Relaxed point defects in Mg2V2O7 (P-1)

Each is one defect in a periodic cell, named by the atoms that it adds and removes. Nearby atoms may have rearranged, and its site needn't be the most stable one. Unless it was free, the lattice is the bulk crystal's, which may come from another functional.

One V vacancy (Mg20O70V19, net moment 1 μB), relaxed in r2SCAN:
109
Lattice="3.9072 7.0802 6.8239 7.6869 -5.5467 6.0392 24.7114 -11.0509 5.4988" pbc="T T T"
V 4.594 -2.056 1.265
O 5.89 -2.808 2.041
V 2.166 -0.117 2.104
O 3.702 -1.35 2.536
O 9.922 -4.323 3.215
O 13.251 -5.899 3.575
O 7.845 -2.756 3.584
V 11.518 -5.377 3.733
Mg 5.895 -2.58 4.139
V 5.896 0.831 4.269
V 9.117 -3.425 4.428
O 4.294 1.098 4.607
O 6.122 -0.742 4.711
O 11.761 -4.151 4.89
O 6.84 1.985 5.138
Mg 14.597 -6.24 5.196
O 9.941 -2.18 5.423
Mg 9.662 -0.094 5.38
O 8.473 -4.584 5.487
O 14.499 -4.23 5.676
O 5.034 4.053 5.791
Mg 23.892 -10.228 6.222
O 12.871 -6.354 6.321
O 18.967 -5.99 6.376
O 17.413 -8.471 6.552
Mg 21.765 -8.175 6.632
Mg 12.726 -4.343 6.748
O 8.061 -0.24 6.725
O 12.468 -2.292 6.843
Mg 18.669 -4.1 7.049
Mg 7.88 1.782 6.988
O 21.966 -10.237 7.056
O 15.614 -6.444 7.183
O 10.703 -0.276 7.245
O 7.605 3.831 7.16
V 18.654 -7.419 7.336
O 20.025 -8.318 7.39
Mg 10.475 -2.338 7.385
Mg 15.538 -8.445 7.482
O 10.798 -4.353 7.628
O 16.749 -3.903 7.61
Mg 16.552 -1.93 7.732
V 13.397 -1.071 7.718
O 5.75 5.88 7.677
O 25.211 -10.512 7.836
O 11.931 2.147 7.954
V 15.668 -5.095 8.21
O 20.398 -4.409 8.211
O 23.547 -6.207 8.444
O 13.926 -4.582 8.49
O 14.665 -1.837 8.525
V 11.007 0.847 8.463
O 8.911 -2.07 8.603
O 9.297 1.445 8.658
O 18.313 -7.116 8.932
O 12.527 -0.338 8.98
O 23.657 -9.27 9.403
O 26.723 -11.267 9.464
O 18.856 -3.109 9.637
O 16.237 -5.463 9.701
V 25.123 -10.46 9.772
O 22.02 -4.91 9.891
O 21.403 -7.782 9.991
O 16.65 -1.65 10.062
V 20.346 -4.286 10.155
O 27.747 -7.305 10.298
O 10.887 0.855 10.331
O 24.244 -11.724 10.451
Mg 19.528 -7.593 10.58
O 25.369 -5.367 10.624
V 22.713 -8.543 10.654
Mg 14.727 -1.636 10.66
O 28.749 -13.504 10.759
O 19.431 -5.545 10.771
Mg 25.689 -7.371 10.914
V 17.921 -2.382 10.884
Mg 28.125 -11.56 10.952
O 25.728 -9.395 10.956
O 14.497 0.368 11.065
O 28.528 -7.735 11.22
O 20.689 -3.191 11.39
Mg 20.797 -1.136 11.413
O 23.701 -7.365 11.531
Mg 23.389 -5.307 11.473
Mg 12.427 0.556 11.772
O 17.28 -3.613 11.856
O 18.79 -1.193 11.868
O 23.397 -3.303 11.987
O 31.415 -13.753 12.459
O 27.797 -5.165 12.561
O 29.382 -11.626 12.714
O 21.748 -5.414 12.763
O 26.24 -7.569 12.901
V 32.263 -12.488 13.317
Mg 30.393 -7.249 13.303
Mg 21.731 -3.409 13.291
O 30.626 -9.274 13.36
O 24.521 -5.521 13.35
V 27.3 -6.358 13.669
V 29.767 -10.58 13.99
O 28.654 -7.138 14.206
V 25.002 -4.423 14.542
O 23.255 -3.834 14.761
O 26.511 -5.569 14.987
O 32.337 -8.441 15.593
V 33.887 -9.588 16.027
O 30.186 -6.86 16.432
V 31.551 -7.658 16.915
O 34.351 -8.447 17.198
